Relaxed point defects in CuScO2 (P63/mmc)

Each is one defect in a periodic cell, named by the atoms that it adds and removes. Nearby atoms may have rearranged, and its site needn't be the most stable one. Unless it was free, the lattice is the bulk crystal's, which may come from another functional.

One O vacancy (Cu18O35Sc18, charge +2), loosely relaxed in r2SCAN:
71
Lattice="9.6486 0 0 4.8243 8.3559 0 0 0 11.3513" pbc="T T T"
Sc 9.642 5.571 0.002
Sc 12.86 5.574 0.048
Sc 8.037 8.348 0.038
Sc 11.248 8.348 0.023
Sc 4.818 2.766 0.092
Sc 6.434 5.569 0.071
O 3.145 1.89 1.02
O 6.493 1.885 0.987
O 4.814 4.641 1.049
O 8.034 4.569 0.986
O 11.267 4.586 0.989
O 6.368 7.443 0.991
O 9.646 7.411 1.046
O 12.917 7.448 0.982
Cu 3.06 1.917 2.847
Cu 6.5 1.865 2.809
Cu 8.08 4.552 2.804
Cu 11.332 4.647 2.806
Cu 6.42 7.39 2.809
Cu 12.864 7.384 2.804
Cu 4.783 4.653 2.866
Cu 9.663 7.405 2.873
Cu 9.877 2.776 3.034
O 6.44 1.826 4.63
O 9.656 1.842 4.629
O 8.062 4.62 4.626
O 11.251 4.625 4.631
O 6.452 7.41 4.628
O 12.846 7.41 4.625
O 3.192 1.832 4.661
O 4.821 4.627 4.662
O 9.648 7.407 4.685
Sc 4.828 2.762 5.646
Sc 4.825 8.344 5.615
Sc 1.616 2.758 5.738
Sc 8.039 2.756 5.677
Sc 3.22 5.565 5.667
Sc 6.436 5.556 5.659
Sc 9.651 5.56 5.709
Sc 8.042 8.336 5.703
Sc 11.259 8.341 5.697
O 1.595 0.899 6.722
O 4.828 0.926 6.717
O 8.06 0.909 6.706
O 3.229 3.705 6.673
O 6.436 3.697 6.667
O 9.646 3.696 6.722
O 4.832 6.5 6.659
O 8.034 6.471 6.718
O 11.268 6.478 6.718
Cu 1.542 0.938 8.547
Cu 4.824 0.933 8.548
Cu 8.11 0.943 8.532
Cu 9.647 3.624 8.546
Cu 3.284 3.734 8.475
Cu 6.366 3.731 8.475
Cu 4.82 6.456 8.469
Cu 8.031 6.475 8.546
Cu 11.248 6.487 8.543
O 3.296 3.745 10.3
O 6.339 3.751 10.302
O 4.826 6.407 10.294
O 4.812 0.934 10.382
O 8.089 0.948 10.374
O 1.556 0.955 10.388
O 9.653 3.641 10.385
O 8.029 6.491 10.376
O 11.256 6.49 10.369
Sc 1.75 2.856 11.146
Sc 7.893 2.856 11.125
Sc 4.823 8.188 11.146

One O vacancy (Cu18O35Sc18, charge +1, atomic moments summing to 0.6 μB), loosely relaxed in r2SCAN:
71
Lattice="9.6486 0 0 4.8243 8.3559 0 0 0 11.3513" pbc="T T T"
Sc 3.222 0.014 0.026
Sc 6.437 0.016 0.037
Sc 4.827 2.793 0.014
Sc 6.447 5.586 0.016
Sc 9.654 5.59 0.011
Sc 12.862 5.584 0.013
O 3.216 1.886 1.011
O 6.444 1.893 1.016
O 8.035 4.647 0.999
O 4.83 4.655 0.994
O 11.273 4.652 1.004
O 6.415 7.435 1.001
O 12.893 7.435 1.005
O 9.649 7.438 1.055
Cu 9.738 2.108 2.717
Cu 3.054 1.88 2.828
Cu 6.545 1.872 2.836
Cu 8.153 4.487 2.812
Cu 11.168 4.474 2.818
Cu 4.823 4.635 2.809
Cu 6.401 7.506 2.819
Cu 12.887 7.49 2.824
Cu 9.649 7.438 2.886
O 3.195 1.83 4.65
O 9.648 1.848 4.618
O 4.819 4.625 4.619
O 8.067 4.619 4.636
O 11.23 4.619 4.642
O 6.441 7.435 4.639
O 12.847 7.434 4.645
O 6.444 1.827 4.655
O 9.645 7.417 4.7
Sc 4.824 2.771 5.649
Sc 3.213 5.561 5.643
Sc 6.433 5.558 5.635
Sc 1.598 2.768 5.677
Sc 8.048 2.769 5.669
Sc 9.648 5.558 5.706
Sc 8.038 8.345 5.707
Sc 11.254 8.345 5.713
Sc 4.823 8.352 5.653
O 1.595 0.918 6.722
O 4.822 0.938 6.725
O 8.056 0.92 6.721
O 3.223 3.709 6.658
O 6.429 3.711 6.659
O 9.648 3.693 6.723
O 4.828 6.481 6.656
O 8.025 6.477 6.708
O 11.272 6.476 6.718
Cu 9.649 3.625 8.549
Cu 3.227 3.715 8.469
Cu 6.424 3.716 8.473
Cu 4.827 6.466 8.472
Cu 8.031 6.49 8.532
Cu 11.263 6.488 8.543
Cu 1.536 0.948 8.552
Cu 4.824 0.947 8.552
Cu 8.112 0.95 8.552
O 3.234 3.733 10.304
O 6.423 3.732 10.307
O 4.829 6.488 10.305
O 4.831 0.936 10.373
O 1.562 0.974 10.396
O 8.094 0.97 10.396
O 9.657 3.667 10.391
O 8.05 6.519 10.356
O 11.258 6.522 10.365
Sc 1.693 2.848 11.294
Sc 7.966 2.848 11.285
Sc 4.83 8.265 11.269

One Cu vacancy (Cu17O36Sc18, charge -1), loosely relaxed in r2SCAN:
71
Lattice="9.6486 0 0 4.8243 8.3559 0 0 0 11.3513" pbc="T T T"
Sc 3.211 0.003 0.004
Sc 6.436 0.003 0.004
Sc 9.647 5.568 0.002
Sc 9.648 0.047 0.061
Sc 8.079 2.765 0.059
Sc 11.217 2.764 0.058
O 3.23 1.855 1.021
O 6.416 1.856 1.02
O 9.647 1.858 0.981
O 4.823 4.642 1.01
O 8.034 4.658 1.02
O 11.26 4.659 1.02
O 6.441 7.415 1.021
O 9.647 7.428 1.016
O 12.854 7.415 1.02
Cu 3.35 1.849 2.838
Cu 6.297 1.856 2.837
Cu 4.825 4.642 2.837
Cu 7.985 4.761 2.836
Cu 11.309 4.769 2.836
Cu 6.505 7.318 2.837
Cu 12.794 7.313 2.837
Cu 9.648 7.423 2.836
O 3.229 1.855 4.655
O 6.414 1.856 4.654
O 9.647 1.858 4.688
O 4.822 4.641 4.664
O 8.033 4.658 4.653
O 11.259 4.658 4.653
O 6.44 7.415 4.653
O 9.646 7.428 4.657
O 12.853 7.415 4.653
Sc 9.648 0.049 5.613
Sc 8.081 2.764 5.613
Sc 11.214 2.764 5.615
Sc 3.212 0.003 5.672
Sc 6.436 0.003 5.67
Sc 4.823 2.789 5.696
Sc 3.217 5.57 5.694
Sc 6.429 5.57 5.693
Sc 9.648 5.568 5.671
O 1.625 0.92 6.692
O 4.825 0.922 6.695
O 8.024 0.921 6.691
O 3.205 3.71 6.692
O 6.443 3.71 6.692
O 9.648 3.736 6.692
O 4.824 6.514 6.692
O 8.046 6.503 6.694
O 11.25 6.505 6.694
Cu 1.64 0.903 8.512
Cu 4.823 0.913 8.513
Cu 8.005 0.904 8.512
Cu 3.208 3.708 8.512
Cu 6.436 3.707 8.511
Cu 9.645 3.753 8.512
Cu 4.821 6.505 8.512
Cu 8.048 6.501 8.512
Cu 11.244 6.501 8.512
O 1.623 0.919 10.334
O 4.824 0.921 10.332
O 8.024 0.92 10.333
O 3.205 3.709 10.332
O 6.442 3.709 10.331
O 9.647 3.734 10.333
O 4.824 6.512 10.332
O 8.045 6.503 10.331
O 11.25 6.504 10.331
Sc 4.823 2.79 11.33
Sc 3.219 5.569 11.331
Sc 6.428 5.569 11.332

One Sc vacancy (Cu18O36Sc17, charge -3), relaxed in r2SCAN:
71
Lattice="9.6486 0 0 4.8243 8.3559 0 0 0 11.3513" pbc="T T T"
Sc 9.65 5.57 0.001
O 8.049 4.646 0.987
O 11.25 4.647 0.988
O 9.65 7.418 0.988
O 3.226 1.861 1.066
O 6.423 1.861 1.066
O 9.649 2.099 1.1
O 4.825 4.63 1.064
O 6.641 7.305 1.099
O 12.668 7.312 1.095
Cu 8.049 4.647 2.798
Cu 11.25 4.648 2.799
Cu 9.65 7.417 2.799
Cu 3.244 1.873 2.872
Cu 6.406 1.874 2.871
Cu 9.656 2.025 2.87
Cu 4.826 4.609 2.869
Cu 6.582 7.342 2.87
Cu 12.725 7.337 2.867
O 8.024 4.631 4.637
O 11.273 4.631 4.637
O 9.648 7.445 4.637
O 3.236 1.867 4.697
O 6.412 1.868 4.696
O 9.649 1.855 4.683
O 4.824 4.617 4.695
O 6.432 7.426 4.683
O 12.864 7.425 4.682
Sc 9.649 5.57 5.601
Sc 0.001 0 5.672
Sc 1.608 2.786 5.673
Sc 4.825 2.785 5.743
Sc 8.042 2.785 5.672
Sc 3.216 5.571 5.673
Sc 6.434 5.571 5.672
Sc 8.041 8.355 5.673
Sc 11.258 8.354 5.671
O 1.611 0.93 6.662
O 4.826 0.91 6.707
O 8.042 0.929 6.66
O 3.201 3.724 6.708
O 6.451 3.724 6.708
O 9.65 3.74 6.652
O 4.826 6.499 6.66
O 8.064 6.487 6.652
O 11.237 6.488 6.652
Cu 4.824 0.939 8.546
Cu 1.752 1.016 8.476
Cu 7.892 1.014 8.474
Cu 3.224 3.707 8.547
Cu 6.425 3.708 8.547
Cu 9.647 3.747 8.479
Cu 4.824 6.33 8.474
Cu 8.071 6.481 8.478
Cu 11.229 6.483 8.477
O 1.808 1.043 10.248
O 7.834 1.05 10.244
O 4.827 6.256 10.244
O 9.65 3.724 10.283
O 8.051 6.494 10.283
O 11.251 6.495 10.283
O 4.825 0.938 10.356
O 3.226 3.708 10.357
O 6.426 3.709 10.357
Sc 3.142 0.001 11.348
Sc 6.509 0 11.349
Sc 1.573 2.72 11.349
Sc 8.078 2.72 11.349
Sc 4.826 2.785 11.344
Sc 3.256 5.635 11.348
Sc 6.397 5.634 11.348

One Sc vacancy (Cu18O36Sc17, charge -2, atomic moments summing to 1 μB), relaxed in r2SCAN:
71
Lattice="9.6486 0 0 4.8243 8.3559 0 0 0 11.3513" pbc="T T T"
Sc 3.253 5.635 -0.001
Sc 11.333 8.353 0
O 8.049 4.647 0.992
O 11.249 4.645 0.992
O 9.648 7.417 0.992
O 3.226 1.861 1.065
O 6.424 1.859 1.065
O 9.648 2.097 1.102
O 4.824 4.631 1.065
O 6.638 7.309 1.102
O 12.667 7.311 1.099
Cu 8.049 4.648 2.8
Cu 11.25 4.645 2.799
Cu 9.646 7.417 2.799
Cu 3.254 1.879 2.868
Cu 6.413 1.869 2.867
Cu 9.656 2.037 2.868
Cu 4.825 4.617 2.867
Cu 6.598 7.346 2.868
Cu 12.725 7.34 2.867
O 8.024 4.632 4.637
O 11.27 4.631 4.634
O 9.646 7.443 4.634
O 3.236 1.867 4.691
O 6.413 1.865 4.69
O 9.649 1.855 4.679
O 4.823 4.621 4.69
O 6.432 7.427 4.679
O 12.865 7.425 4.68
Sc 9.648 5.569 5.609
Sc 0.001 0 5.673
Sc 3.216 0.001 5.674
Sc 1.61 2.784 5.673
Sc 4.827 2.786 5.733
Sc 8.041 2.786 5.672
Sc 6.434 5.57 5.673
Sc 12.864 5.572 5.672
Sc 11.258 8.353 5.67
O 1.611 0.931 6.665
O 4.828 0.912 6.711
O 8.041 0.929 6.666
O 3.204 3.724 6.711
O 6.449 3.723 6.709
O 9.651 3.735 6.655
O 4.826 6.499 6.666
O 8.062 6.489 6.656
O 11.237 6.488 6.654
Cu 4.828 0.938 8.547
Cu 1.753 1.015 8.478
Cu 7.877 1.01 8.477
Cu 3.224 3.71 8.547
Cu 6.425 3.708 8.547
Cu 9.649 3.738 8.479
Cu 4.821 6.317 8.477
Cu 8.063 6.486 8.479
Cu 11.22 6.477 8.478
O 1.809 1.044 10.246
O 7.838 1.046 10.243
O 4.827 6.259 10.243
O 9.651 3.723 10.281
O 8.05 6.496 10.281
O 11.25 6.494 10.281
O 4.828 0.938 10.353
O 3.227 3.71 10.353
O 6.426 3.709 10.354
Sc 3.143 0.003 11.346
Sc 1.574 2.72 11.347
Sc 8.077 2.723 11.348
Sc 4.827 2.786 11.348
Sc 6.398 5.632 11.349
Sc 9.648 5.569 11.347

One interstitial O atom (Cu18O37Sc18, charge -2), relaxed in r2SCAN:
73
Lattice="9.6486 0 0 4.8243 8.3559 0 0 0 11.3513" pbc="T T T"
Sc 4.828 2.787 0.017
Sc 9.65 5.571 0.044
Sc 0.002 0 0.575
O 3.217 1.857 0.984
O 6.44 1.857 0.983
O 9.647 2.099 1.007
O 4.828 4.648 0.982
O 8.024 4.632 0.967
O 11.273 4.634 0.968
O 6.643 7.304 1.006
O 12.655 7.304 1.006
O 9.65 7.445 0.968
O 14.47 8.354 2.591
Cu 3.207 1.856 2.805
Cu 6.478 1.857 2.804
Cu 8.03 4.637 2.798
Cu 4.846 4.692 2.804
Cu 11.249 4.665 2.799
Cu 9.657 7.411 2.797
Cu 9.616 2.039 2.875
Cu 6.571 7.304 2.874
Cu 12.7 7.32 2.875
O 3.196 1.845 4.636
O 6.457 1.844 4.638
O 8.019 4.628 4.642
O 11.277 4.629 4.641
O 4.826 4.668 4.638
O 9.648 7.451 4.64
O 9.648 1.913 4.725
O 6.482 7.397 4.725
O 12.816 7.397 4.725
Sc 0.001 0 5.552
Sc 4.827 2.787 5.589
Sc 9.651 5.572 5.571
Sc 8.051 2.785 5.692
Sc 11.25 2.785 5.69
Sc 6.439 5.579 5.692
Sc 12.863 5.578 5.693
Sc 11.264 8.35 5.691
Sc 8.038 8.351 5.69
O 1.595 0.92 6.717
O 8.06 0.92 6.718
O 4.828 0.957 6.661
O 3.244 3.7 6.661
O 6.412 3.701 6.662
O 9.652 3.76 6.671
O 4.827 6.519 6.718
O 8.083 6.479 6.671
O 11.221 6.479 6.672
Cu 4.825 0.957 8.472
Cu 3.24 3.691 8.473
Cu 6.408 3.694 8.473
Cu 9.653 3.787 8.477
Cu 8.107 6.466 8.477
Cu 11.191 6.462 8.477
Cu 1.497 0.863 8.562
Cu 8.152 0.861 8.563
Cu 4.822 6.627 8.562
O 4.827 0.953 10.285
O 3.239 3.702 10.286
O 6.414 3.702 10.284
O 9.652 3.759 10.278
O 8.083 6.479 10.278
O 11.221 6.478 10.278
O 1.544 0.891 10.398
O 8.112 0.888 10.398
O 4.825 6.58 10.397
Sc 8.057 2.78 11.276
Sc 11.246 2.78 11.282
Sc 6.437 5.587 11.275
Sc 12.866 5.585 11.277
Sc 8.031 8.35 11.281
Sc 11.271 8.349 11.278

One interstitial O atom (Cu18O37Sc18, charge -1, atomic moments summing to 1 μB), loosely relaxed in r2SCAN:
73
Lattice="9.6486 0 0 4.8243 8.3559 0 0 0 11.3513" pbc="T T T"
Sc 4.821 2.783 0.02
Sc 9.65 5.57 0.041
Sc 0.015 0.01 0.47
O 3.205 1.851 0.985
O 6.437 1.857 0.985
O 9.635 2.082 1.005
O 4.827 4.645 0.985
O 8.019 4.629 0.975
O 11.274 4.63 0.978
O 6.614 7.304 1.008
O 12.709 7.334 1.017
O 9.646 7.445 0.979
O 0.115 0.082 2.614
Cu 3.229 1.867 2.803
Cu 6.425 1.861 2.805
Cu 4.823 4.64 2.805
Cu 8.012 4.626 2.798
Cu 11.296 4.648 2.801
Cu 9.667 7.442 2.801
Cu 9.599 2.006 2.851
Cu 6.53 7.297 2.856
Cu 12.775 7.357 2.875
O 3.187 1.839 4.635
O 6.452 1.842 4.636
O 8.014 4.624 4.631
O 11.277 4.621 4.634
O 4.822 4.665 4.637
O 9.642 7.452 4.633
O 9.64 1.919 4.703
O 6.48 7.388 4.706
O 12.828 7.404 4.721
Sc 0.001 0.001 5.577
Sc 4.821 2.783 5.587
Sc 9.65 5.57 5.574
Sc 8.04 2.784 5.708
Sc 11.253 2.787 5.708
Sc 6.432 5.57 5.704
Sc 12.863 5.577 5.697
Sc 8.04 8.35 5.707
Sc 11.262 8.35 5.696
O 1.591 0.918 6.718
O 8.061 0.92 6.722
O 4.826 0.955 6.663
O 3.24 3.701 6.664
O 6.405 3.698 6.664
O 9.646 3.756 6.67
O 4.828 6.52 6.721
O 8.077 6.475 6.67
O 11.219 6.478 6.67
Cu 4.824 0.956 8.475
Cu 3.24 3.697 8.476
Cu 6.4 3.692 8.474
Cu 9.649 3.787 8.477
Cu 8.104 6.464 8.478
Cu 11.193 6.463 8.48
Cu 1.495 0.863 8.562
Cu 8.153 0.863 8.566
Cu 4.824 6.628 8.563
O 4.827 0.946 10.291
O 3.235 3.707 10.29
O 6.406 3.698 10.286
O 9.649 3.758 10.283
O 8.079 6.479 10.285
O 11.225 6.481 10.29
O 1.536 0.887 10.4
O 8.118 0.885 10.401
O 4.825 6.588 10.397
Sc 8.042 2.784 11.263
Sc 11.251 2.787 11.271
Sc 6.431 5.575 11.264
Sc 12.869 5.587 11.287
Sc 8.037 8.349 11.276
Sc 11.272 8.349 11.29

One interstitial Cu atom (Cu19O36Sc18, charge +1), loosely relaxed in r2SCAN:
73
Lattice="9.6486 0 0 4.8243 8.3559 0 0 0 11.3513" pbc="T T T"
Sc 4.84 2.793 0.017
Sc 8.031 2.79 0.019
Sc 6.433 5.558 0.017
Sc 9.651 5.57 0
Sc 12.862 5.571 0
Sc 11.258 8.35 0.001
O 6.435 1.849 1.047
O 3.224 1.859 1.043
O 9.655 1.852 1.042
O 4.82 4.647 1.046
O 8.045 4.644 1.045
O 11.257 4.622 0.987
O 6.435 7.433 1.041
O 9.633 7.434 0.986
O 12.881 7.434 0.986
Cu 1.62 0.938 2.092
Cu 11.245 4.652 2.804
Cu 9.651 7.412 2.804
Cu 12.846 7.414 2.804
Cu 6.45 1.886 2.876
Cu 3.522 2.029 2.879
Cu 9.346 2.025 2.875
Cu 4.856 4.641 2.876
Cu 8.01 4.625 2.875
Cu 6.436 7.085 2.874
O 11.252 4.638 4.625
O 9.646 7.422 4.624
O 12.861 7.423 4.625
O 3.26 1.88 4.671
O 6.432 1.874 4.693
O 9.601 1.878 4.671
O 4.84 4.629 4.692
O 8.019 4.626 4.691
O 6.43 7.374 4.67
Sc 4.827 2.785 5.741
Sc 8.037 2.784 5.742
Sc 11.256 2.786 5.653
Sc 6.432 5.565 5.739
Sc 9.649 5.569 5.66
Sc 12.859 5.57 5.658
Sc 11.256 8.348 5.659
Sc 8.045 8.352 5.653
Sc 14.468 8.351 5.656
O 1.612 0.928 6.659
O 4.826 0.901 6.689
O 8.041 0.9 6.69
O 3.194 3.725 6.688
O 6.432 3.713 6.743
O 9.672 3.724 6.69
O 4.803 6.51 6.687
O 8.062 6.512 6.688
O 11.256 6.496 6.678
Cu 1.632 0.936 8.481
Cu 4.834 0.91 8.501
Cu 8.025 0.91 8.503
Cu 3.208 3.727 8.501
Cu 9.649 3.728 8.503
Cu 4.802 6.49 8.5
Cu 8.054 6.49 8.5
Cu 11.249 6.492 8.504
Cu 6.429 3.711 8.555
O 1.615 0.93 10.317
O 4.841 0.949 10.325
O 8.03 0.947 10.326
O 3.242 3.714 10.324
O 9.628 3.713 10.326
O 4.836 6.478 10.323
O 8.032 6.479 10.324
O 11.257 6.497 10.33
O 6.438 3.715 10.372
Sc 14.443 8.336 11.249
Sc 11.26 2.824 11.251
Sc 8.078 8.337 11.251

One interstitial Sc atom (Cu18O36Sc19, charge +3), loosely relaxed in r2SCAN:
73
Lattice="9.6486 0 0 4.8243 8.3559 0 0 0 11.3513" pbc="T T T"
O 6.442 1.856 0.999
O 4.831 4.639 0.996
O 8.044 4.637 0.999
O 11.261 4.62 0.977
O 9.635 7.433 0.974
O 12.89 7.435 0.983
O 3.066 1.757 1.178
O 9.824 1.758 1.182
O 6.444 7.608 1.177
Sc 1.638 0.916 2.522
Cu 6.45 1.891 2.807
Cu 3.902 2.251 2.843
Cu 4.846 4.636 2.804
Cu 8.017 4.626 2.806
Cu 11.243 4.671 2.799
Cu 6.426 6.639 2.846
Cu 9.663 7.403 2.795
Cu 12.838 7.411 2.805
Cu 9.007 2.228 2.85
O 3.135 1.817 4.505
O 9.693 1.828 4.544
O 6.421 7.509 4.514
O 6.426 1.868 4.615
O 4.82 4.642 4.613
O 8.026 4.641 4.616
O 11.247 4.643 4.616
O 9.637 7.431 4.612
O 12.86 7.432 4.622
Sc 9.649 5.581 5.649
Sc 11.248 8.352 5.649
Sc 9.633 0 5.674
Sc 4.815 2.788 5.669
Sc 8.035 2.788 5.676
Sc 11.251 2.803 5.67
Sc 6.424 5.576 5.668
Sc 12.85 5.579 5.652
Sc 8.045 8.355 5.665
O 1.61 0.936 6.643
O 8.021 6.507 6.648
O 4.81 0.944 6.653
O 8.039 0.94 6.656
O 3.216 3.708 6.655
O 6.422 3.72 6.654
O 9.639 3.713 6.653
O 4.831 6.506 6.655
O 11.251 6.505 6.657
Cu 1.636 0.945 8.467
Cu 4.798 0.965 8.477
Cu 8.059 0.976 8.477
Cu 3.233 3.674 8.48
Cu 6.423 3.71 8.475
Cu 9.604 3.673 8.474
Cu 4.875 6.492 8.478
Cu 7.974 6.483 8.471
Cu 11.244 6.492 8.473
O 1.618 0.928 10.303
O 4.825 0.96 10.32
O 8.058 0.961 10.32
O 3.247 3.687 10.322
O 6.44 3.71 10.322
O 9.629 3.686 10.315
O 4.865 6.489 10.321
O 8.013 6.485 10.312
O 11.262 6.497 10.305
Sc 11.26 2.817 11.218
Sc 8.077 8.332 11.208
Sc 14.452 8.338 11.219
Sc 4.849 2.792 11.321
Sc 8.031 2.794 11.321
Sc 6.44 5.548 11.32
Sc 9.665 5.573 11.327
Sc 12.859 5.577 11.328
Sc 11.266 8.34 11.331

One interstitial Sc atom (Cu18O36Sc19, charge +2, atomic moments summing to 0.7 μB), relaxed in r2SCAN:
73
Lattice="9.6486 0 0 4.8243 8.3559 0 0 0 11.3513" pbc="T T T"
Sc 11.254 8.293 0.01
Sc 6.427 5.512 0.164
O 6.426 1.802 1.031
O 4.746 4.539 0.999
O 8.108 4.548 0.996
O 11.249 4.592 0.966
O 9.608 7.375 0.96
O 12.898 7.376 0.96
O 3.075 1.705 1.149
O 9.784 1.703 1.148
O 6.427 7.58 1.117
Sc 1.602 0.748 2.477
Cu 3.719 2.29 2.844
Cu 9.146 2.306 2.844
Cu 4.894 4.588 2.826
Cu 7.982 4.589 2.823
Cu 11.239 4.655 2.795
Cu 9.637 7.4 2.786
Cu 12.876 7.387 2.785
Cu 6.444 1.936 2.851
Cu 6.431 6.477 2.874
O 6.428 7.882 4.244
O 3.229 1.962 4.607
O 9.643 1.957 4.605
O 11.254 4.704 4.622
O 9.641 7.473 4.6
O 12.875 7.472 4.599
O 6.433 1.939 4.667
O 4.78 4.63 4.658
O 8.085 4.631 4.655
Sc 6.435 0.044 5.61
Sc 3.227 0.079 5.608
Sc 9.645 0.078 5.615
Sc 6.435 5.557 5.582
Sc 4.819 2.833 5.746
Sc 8.053 2.833 5.737
Sc 11.259 2.87 5.67
Sc 9.65 5.635 5.661
Sc 12.865 5.635 5.66
O 1.617 0.972 6.627
O 4.9 6.579 6.604
O 7.971 6.581 6.604
O 4.822 0.947 6.657
O 8.052 0.95 6.655
O 3.202 3.786 6.693
O 6.439 3.812 6.712
O 9.669 3.784 6.693
O 11.257 6.566 6.658
Cu 1.634 0.914 8.454
Cu 4.826 0.914 8.477
Cu 8.038 0.923 8.475
Cu 3.203 3.68 8.498
Cu 9.662 3.676 8.499
Cu 6.443 3.8 8.55
Cu 4.966 6.492 8.458
Cu 7.907 6.485 8.458
Cu 11.238 6.522 8.474
O 1.609 0.899 10.28
O 4.832 0.9 10.311
O 8.026 0.903 10.309
O 3.227 3.62 10.318
O 9.631 3.615 10.319
O 4.889 6.413 10.309
O 7.969 6.414 10.309
O 11.255 6.464 10.298
O 6.432 3.686 10.385
Sc 4.797 8.277 11.161
Sc 8.061 8.275 11.167
Sc 4.839 2.736 11.321
Sc 8.022 2.736 11.338
Sc 1.605 2.768 11.254
Sc 3.213 5.515 11.293
Sc 9.646 5.516 11.282

O in place of one Cu atom (Cu17O37Sc18, charge -1), loosely relaxed in r2SCAN:
72
Lattice="9.6486 0 0 4.8243 8.3559 0 0 0 11.3513" pbc="T T T"
Sc 3.196 0.012 0
Sc 6.44 0.009 0.003
Sc 8.08 2.792 0.214
Sc 11.2 2.795 0.225
O 4.815 4.653 0.978
O 7.982 4.786 1.016
O 11.295 4.784 1.023
O 6.415 7.395 0.965
O 9.642 7.431 0.986
O 12.866 7.395 0.967
O 3.238 1.847 1.064
O 6.399 1.847 1.061
O 9.67 1.523 1.169
O 9.61 2.875 1.706
Cu 4.819 4.629 2.807
Cu 7.992 4.814 2.843
Cu 6.47 7.317 2.793
Cu 12.821 7.315 2.795
Cu 9.647 7.415 2.805
Cu 3.393 1.847 2.879
Cu 6.254 1.869 2.876
Cu 11.291 4.822 2.851
O 4.818 4.616 4.646
O 6.438 7.427 4.62
O 9.643 7.435 4.632
O 12.848 7.427 4.621
O 3.233 1.87 4.691
O 6.405 1.873 4.689
O 9.644 1.868 4.734
O 8.037 4.64 4.656
O 11.248 4.64 4.661
Sc 9.646 0.045 5.604
Sc 3.21 0.005 5.664
Sc 6.431 0.007 5.661
Sc 8.075 2.767 5.654
Sc 11.215 2.767 5.657
Sc 6.429 5.572 5.654
Sc 9.644 5.574 5.664
Sc 12.86 5.571 5.657
Sc 4.821 2.791 5.754
O 4.821 6.504 6.648
O 1.622 0.908 6.717
O 4.822 0.908 6.716
O 8.022 0.908 6.715
O 3.202 3.735 6.723
O 6.443 3.736 6.722
O 9.644 3.751 6.728
O 8.037 6.506 6.666
O 11.255 6.51 6.665
Cu 4.823 0.923 8.538
Cu 1.631 0.96 8.546
Cu 8.007 0.958 8.545
Cu 3.133 3.671 8.549
Cu 6.512 3.672 8.548
Cu 4.809 6.474 8.46
Cu 8.056 6.515 8.48
Cu 11.241 6.53 8.478
Cu 9.637 3.71 8.561
O 4.812 6.482 10.268
O 8.045 6.523 10.295
O 11.237 6.525 10.294
O 4.819 0.937 10.352
O 1.607 0.973 10.368
O 8.031 0.974 10.368
O 3.148 3.662 10.376
O 6.489 3.662 10.374
O 9.644 3.661 10.403
Sc 4.818 8.297 11.241
Sc 4.817 2.795 11.337
Sc 6.431 5.558 11.291
Sc 9.641 5.576 11.324
Sc 12.85 5.556 11.289

O in place of one Cu atom (Cu17O37Sc18, charge -3), loosely relaxed in r2SCAN:
72
Lattice="9.6486 0 0 4.8243 8.3559 0 0 0 11.3513" pbc="T T T"
Sc 3.238 0.006 0.095
Sc 3.25 5.57 0.053
O 6.283 1.75 1.014
O 9.82 1.776 1.015
O 3.253 1.888 0.986
Sc 8.098 2.761 0.988
O 4.878 4.63 1.003
O 11.261 4.649 1.004
O 8.074 4.836 1.005
O 6.436 7.402 0.984
O 9.698 7.417 0.974
O 12.878 7.448 1.004
Cu 3.416 1.852 2.808
Cu 4.853 4.66 2.829
Cu 11.3 4.774 2.817
Cu 8.034 5.03 2.847
Cu 6.527 7.281 2.808
Cu 12.792 7.335 2.819
Cu 9.676 7.443 2.81
Cu 6.108 1.667 2.861
O 7.949 2.84 2.938
O 9.807 1.768 4.647
O 3.247 1.881 4.638
O 11.26 4.651 4.638
O 6.431 7.392 4.64
O 12.862 7.427 4.641
O 6.275 1.747 4.698
O 4.86 4.628 4.659
O 8.058 4.849 4.683
O 9.696 7.406 4.655
Sc 8.099 2.767 5.016
Sc 8.057 8.351 5.544
Sc 3.237 5.565 5.608
Sc 9.663 0.045 5.658
Sc 11.225 2.763 5.661
Sc 9.665 5.555 5.746
Sc 6.458 0.001 5.755
Sc 4.844 2.782 5.758
Sc 6.454 5.562 5.76
O 8.058 0.965 6.632
O 6.493 3.683 6.635
O 9.625 3.693 6.644
O 1.676 0.896 6.672
O 4.785 0.89 6.699
O 3.214 3.737 6.688
O 4.809 6.495 6.688
O 11.305 6.474 6.702
O 8.064 6.559 6.701
Cu 1.71 0.883 8.481
Cu 4.752 0.881 8.496
Cu 8.062 1.029 8.472
Cu 6.556 3.625 8.472
Cu 9.589 3.675 8.49
Cu 3.209 3.763 8.5
Cu 4.788 6.481 8.499
Cu 11.332 6.457 8.506
Cu 8.063 6.59 8.5
O 1.681 0.902 10.294
O 4.801 0.904 10.295
O 8.062 0.889 10.302
O 3.238 3.747 10.315
O 6.445 3.717 10.304
O 9.724 3.753 10.308
O 4.819 6.49 10.313
O 11.32 6.485 10.313
O 8.065 6.557 10.3
Sc 6.471 0.02 11.244
Sc 4.868 2.789 11.242
Sc 6.468 5.551 11.238
Sc 9.67 5.558 11.248
Sc 9.665 0.061 11.31
Sc 11.231 2.769 11.31
